Relaxed structures from a DFT study of the gas-phase insertion Ga(CH3)3 + SiF2 → Ga(SiF2CH3)(CH3)2

They can include metastable forms and fragments. Learned potentials proposed many of the starting structures.

A free molecule (3 C, 2 F, 1 Ga, 9 H and 1 Si atoms, singlet), relaxed in ωB97X-D3(BJ):
16
pbc="F F F"
Ga 0.756 -0.318 0.339
C 0.607 -2.147 -0.377
H 0.911 -2.891 0.378
H -0.401 -2.401 -0.737
H 1.305 -2.257 -1.226
C 2.348 0.214 1.365
H 2.06 0.444 2.405
H 3.124 -0.566 1.387
H 2.786 1.137 0.951
C -2.413 0.849 -1.134
H -2.055 0.616 -2.149
H -3.135 1.678 -1.201
H -2.936 -0.038 -0.744
Si -0.993 1.304 -0.03
F -0.347 2.657 -0.624
F -1.617 1.718 1.399
